Relaxed structures from a DFT study of the aqueous cleavage of the Ga-P bond of Ga(OH)2(H2O)-PH2 (a cluster model of GaP) by water (helped by NH3); 3 further explicit waters, hydrolysis

They can include metastable forms and fragments. Learned potentials proposed many of the starting structures.

The reactants' complex (1 Ga, 17 H, 1 N, 7 O and 1 P atoms, singlet), relaxed in B3LYP-D4 in a continuum of water:
27
pbc="F F F"
O -0.771 1.836 -0.552
Ga 0.661 1.627 0.65
O 1.558 0.153 -0.15
O -0.169 0.986 2.226
P 1.973 3.547 1.023
O -1.689 -1.147 1.927
N 0.268 -2.255 0.2
O 1.061 -0.194 -2.781
O -1.13 -1.861 -2.3
O -2.536 -0.203 -0.591
H -1.234 2.673 -0.402
H 2.51 0.179 0.029
H 0.45 0.945 2.97
H -1.131 -0.336 2.132
H 2.758 3.384 -0.153
H 2.904 2.877 1.865
H -2.186 -1.353 2.732
H -0.447 -2.097 0.936
H -0.215 -2.372 -0.713
H 0.866 -1.389 0.131
H 0.836 -3.078 0.419
H 1.272 -0.009 -1.826
H 0.798 0.662 -3.149
H -0.391 -1.269 -2.575
H -1.71 -1.277 -1.751
H -1.913 0.574 -0.59
H -2.395 -0.605 0.293

The products' complex (1 Ga, 17 H, 1 N, 7 O and 1 P atoms, singlet), relaxed in B3LYP-D4 in a continuum of water:
27
pbc="F F F"
O -1 -3.529 -0.631
Ga -0.617 -1.863 0.094
O -0.735 -1.825 1.964
O 1.085 -1.392 -0.518
P 0.431 0.591 -3.399
O 2.206 0.603 0.909
N -1.158 1.843 0.855
O 1.175 2.607 -0.648
O -1.823 -0.517 -0.375
O 0.235 0.458 2.919
H -1.833 -3.88 -0.282
H -0.318 -2.604 2.362
H -0.75 1.537 1.759
H 1.654 -2.169 -0.622
H 1.402 -0.395 -3.711
H 0.156 0.934 -4.749
H 1.639 0.625 1.71
H 1.84 -0.162 0.387
H 0.258 0.468 3.887
H -1.929 2.497 1.01
H -0.406 2.29 0.29
H 0.994 2.158 -1.496
H 1.633 1.916 -0.102
H -1.877 -0.407 -1.336
H -1.49 0.978 0.345
H -0.124 -0.439 2.651
H -0.648 -0.321 -3.273

An intermediate (1 Ga, 17 H, 1 N, 7 O and 1 P atoms, singlet), relaxed in B3LYP-D4 in a continuum of water:
27
pbc="F F F"
O -0.363 -2.633 0.201
Ga -1.035 -1.059 -0.563
O 0.363 -0.407 -1.641
O 1.714 0.081 2.156
P -3.13 -1.231 -1.599
O 2.019 1.306 -0.33
N -0.972 0.317 0.916
O 1.807 -2.584 1.732
O -0.116 3.01 -0.297
O -0.727 1.859 -2.809
H -1.063 -3.224 0.515
H 0.702 -1.078 -2.252
H 1.84 -0.901 2.065
H 2.09 0.324 3.014
H -3.81 -1.597 -0.404
H -3.423 0.155 -1.467
H 1.497 0.643 -0.85
H 2.033 0.93 0.577
H -0.109 0.234 1.479
H -0.336 1.006 -2.507
H 0.099 3.926 -0.065
H 0.997 -2.642 1.145
H 2.546 -2.874 1.177
H -0.987 1.276 0.544
H 0.742 2.512 -0.264
H -1.77 0.219 1.549
H -0.606 2.431 -2.023

An intermediate (1 Ga, 17 H, 1 N, 7 O and 1 P atoms, singlet), relaxed in B3LYP-D4 in a continuum of water:
27
pbc="F F F"
O -1.116 -0.457 -0.913
Ga -0.362 -0.613 0.797
O -0.852 -2.069 1.842
O 0.383 0.902 1.608
P -2.734 0.543 1.587
O -0.215 3.297 0.586
N 2.402 0.533 -1.424
O 1.107 -3.663 -1.151
O 1.435 -1.318 0.183
O -0.495 2.03 -1.911
H -0.657 -1.05 -1.528
H -0.136 -2.721 1.87
H 3.082 1.144 -0.965
H 1.35 0.841 1.624
H -2.941 0.924 2.932
H -3.951 -0.144 1.385
H -0.015 2.414 1.01
H -1.069 3.567 0.956
H -0.419 2.564 -1.09
H 2.84 0.196 -2.284
H 1.606 1.118 -1.697
H 0.193 -3.701 -1.476
H 1.186 -4.431 -0.562
H 1.349 -2.176 -0.307
H 1.864 -0.628 -0.471
H -0.744 1.132 -1.577
H -3.092 1.766 0.977
